Relaxed crystal structures

Cd7SiAs6 (P213), relaxed in r2SCAN+rVV10:
{"group": "P2_13", "cell": {"a": 11.084}, "sites": [["Cd", "12b", 0.0004, 0.3377, 0.3213], ["Cd", "12b", 0.4934, 0.2389, 0.2628], ["Cd", "4a", 0.1149, 0.1149, 0.1149], ["Si", "4a", 0.4995, 0.4995, 0.4995], ["As", "4a", 0.6201, 0.6201, 0.6201], ["As", "12b", 0.627, 0.3955, 0.3732], ["As", "4a", 0.98, 0.98, 0.98], ["As", "4a", 0.2501, 0.2501, 0.2501]]}

Cd3Si6As8 (P4332), relaxed in r2SCAN+rVV10:
{"group": "P4_332", "cell": {"a": 11.7}, "sites": [["Cd", "8c", -0.0106, -0.0106, -0.0106], ["Cd", "4b", 0.625, 0.625, 0.625], ["Si", "24e", 0.1792, 0.4192, 0.9478], ["As", "8c", 0.3946, 0.3946, 0.3946], ["As", "24e", 0.1375, 0.1228, 0.3859]]}

Cd4SiAs4 (P-421c), relaxed in r2SCAN+rVV10:
{"group": "P-42_1c", "cell": {"a": 7.835, "c": 6.608}, "sites": [["Cd", "8e", 0.2128, 0.5442, 0.0925], ["Si", "2a", 0, 0, 0], ["As", "8e", 0.0601, 0.2384, 0.2099]]}

Cd4SiAs4 (P21), no spin, relaxed in r2SCAN+rVV10:
{"group": "P2_1", "cell": {"a": 10.788, "b": 11.246, "c": 10.89, "beta": 88.45}, "sites": [["Cd", "2a", -0.0967, -0.0445, 0.308], ["Cd", "2a", 0.022, 0.7364, 0.5064], ["Si", "2a", 0.0686, 0.484, 0.315], ["Cd", "2a", 0.0648, 1.02, 0.9781], ["Cd", "2a", 0.2022, 0.7567, 0.7735], ["Cd", "2a", 0.2484, 0.165, 0.2004], ["Cd", "2a", 0.2484, 0.2089, 0.7917], ["Cd", "2a", 0.2573, 0.7999, 0.1713], ["Cd", "2a", 0.3781, 0.355, 0.3906], ["Cd", "2a", 0.426, 0.9967, 0.8195], ["Cd", "2a", 0.3956, 0.668, 0.4693], ["Cd", "2a", 0.4881, 0.7264, 0.0087], ["Cd", "2a", 0.5141, 0.9681, 0.2608], ["Si", "2a", 0.2427, 0.4708, 0.0116], ["Si", "2a", 0.2478, 0.9872, 0.5013], ["As", "2a", 0.0335, 0.2816, 0.262], ["As", "2a", 0.1262, 0.5982, 0.14], ["As", "2a", 0.0997, 0.3538, 0.9105], ["As", "2a", 0.1122, 0.0943, 0.6292], ["As", "2a", 0.133, 0.8884, 0.3593], ["As", "2a", 0.2124, 0.5057, 0.4794], ["As", "2a", 0.2913, 0.9957, 0.03], ["As", "2a", 0.3418, 0.6001, 0.8767], ["As", "2a", 0.3891, 0.1144, 0.4057], ["As", "2a", 0.3781, 0.3656, 0.1305], ["As", "2a", 0.3649, 0.8616, 0.6216], ["As", "2a", 0.4952, 0.2334, 0.746]]}

Cd5Si2As6 (P212121), relaxed in r2SCAN+rVV10:
{"group": "P2_12_12_1", "cell": {"a": 10.511, "b": 10.504, "c": 11.421}, "sites": [["Cd", "4a", -0.014, 0.2601, 0.5093], ["Cd", "4a", 0.0917, 0.047, 0.3149], ["Cd", "4a", 0.1462, 0.3307, 0.0893], ["Cd", "4a", 0.2198, 1.0452, 1.0225], ["Cd", "4a", 0.2422, 0.405, 0.4096], ["Si", "4a", 0.2568, 0.2546, 0.7539], ["Si", "4a", 0.0524, 0.943, 0.7602], ["As", "4a", 0.9856, 0.005, 0.952], ["As", "4a", 0.2321, 0.7925, 0.7595], ["As", "4a", 0.1222, 0.3869, 0.8599], ["As", "4a", 0.1346, 0.1114, 0.6448], ["As", "4a", 0.3549, 0.3942, 0.6247], ["As", "4a", 0.388, 0.1844, 0.9011]]}

Cd4In2SiAs6 (P212121), no spin, relaxed in r2SCAN+rVV10:
{"group": "P2_12_12_1", "cell": {"a": 10.903, "b": 10.896, "c": 11.138}, "sites": [["Cd", "4a", -0.0047, 0.2588, 0.4887], ["Cd", "4a", 0.0677, 0.0431, 0.2406], ["In", "4a", 0.1275, 0.3382, 0.0935], ["Cd", "4a", 0.2376, 1.0023, 1.0095], ["Cd", "4a", 0.2287, 0.4019, 0.4184], ["Si", "4a", 0.2604, 0.2593, 0.7546], ["In", "4a", 0.0556, 0.9345, 0.7613], ["As", "4a", 0.993, 0.0016, 0.9901], ["As", "4a", 0.2597, 0.7836, 0.7628], ["As", "4a", 0.145, 0.3964, 0.8666], ["As", "4a", 0.1273, 0.1343, 0.6469], ["As", "4a", 0.3611, 0.3958, 0.6293], ["As", "4a", 0.3831, 0.147, 0.8819]]}

Cd3SiAs3 (P2/c), relaxed in r2SCAN+rVV10:
{"group": "P2/c", "cell": {"a": 11.817, "b": 8.326, "c": 7.1, "beta": 89.44}, "sites": [["Cd", "4g", 0.1266, 0.6347, 0.2668], ["Cd", "4g", 0.3886, 0.1287, 0.5821], ["Cd", "4g", 0.393, 0.6373, 0.5914], ["Si", "4g", 0.0995, 0.1179, 0.2497], ["As", "4g", 0.1646, 0.1053, 0.5675], ["As", "4g", 0.1702, 0.6449, 0.6213], ["As", "2f", 0.5, 0.1113, 0.25], ["As", "2f", 0.5, 0.622, 0.25]]}

Cd4SiAs4 (I41/amd), relaxed in r2SCAN+rVV10:
{"group": "I4_1/amd", "origin": 2, "cell": {"a": 8.383, "c": 12.258}, "sites": [["Cd", "16g", 0.3051, 0.5551, 0.875], ["Si", "4a", 0, 0.75, 0.125], ["As", "16h", 0, 0.0156, 0.2011]]}

Cd7In6Si4As16 (I-43m), relaxed in r2SCAN+rVV10:
{"group": "I-43m", "cell": {"a": 11.89}, "sites": [["Cd", "2a", 0, 0, 0], ["Cd", "12e", 0.2566, 0, 0], ["In", "12d", 0.25, 0.5, 0], ["Si", "8c", 0.2481, 0.2481, 0.2481], ["As", "8c", 0.1332, 0.1332, 0.1332], ["As", "24g", 0.3654, 0.3654, 0.133]]}

Cd4SiAs4 (P21), relaxed in r2SCAN+rVV10:
{"group": "P2_1", "cell": {"a": 10.84, "b": 11.198, "c": 10.875, "beta": 89.24}, "sites": [["Cd", "2a", -0.1073, -0.0445, 0.3255], ["Cd", "2a", 0.0292, 0.7451, 0.5065], ["Si", "2a", 0.067, 0.4915, 0.3135], ["Cd", "2a", 0.0698, 0.8808, 0.9822], ["Cd", "2a", 0.209, 0.7548, 0.7605], ["Cd", "2a", 0.2465, 0.1624, 0.1876], ["Cd", "2a", 0.1645, 0.1351, 0.8713], ["Cd", "2a", 0.2649, 0.7611, 0.2233], ["Cd", "2a", 0.3792, 0.3614, 0.3892], ["Cd", "2a", 0.4299, 0.017, 0.8199], ["Cd", "2a", 0.405, 0.6806, 0.4734], ["Cd", "2a", 0.4699, 0.7686, 0.0155], ["Cd", "2a", 0.5196, 0.9763, 0.2597], ["Si", "2a", 0.2439, 0.4854, 0.0147], ["Si", "2a", 0.2454, 0.9972, 0.5031], ["As", "2a", 0.0319, 0.287, 0.256], ["As", "2a", 0.1084, 0.603, 0.1326], ["As", "2a", 0.1292, 0.3627, 0.8893], ["As", "2a", 0.111, 0.1045, 0.6318], ["As", "2a", 0.129, 0.904, 0.3565], ["As", "2a", 0.2182, 0.517, 0.4717], ["As", "2a", 0.2811, 0.9861, 0.0212], ["As", "2a", 0.3492, 0.6134, 0.884], ["As", "2a", 0.3844, 0.1205, 0.3988], ["As", "2a", 0.3736, 0.3725, 0.1339], ["As", "2a", 0.3658, 0.8738, 0.6226], ["As", "2a", 0.4911, 0.2422, 0.7434]]}
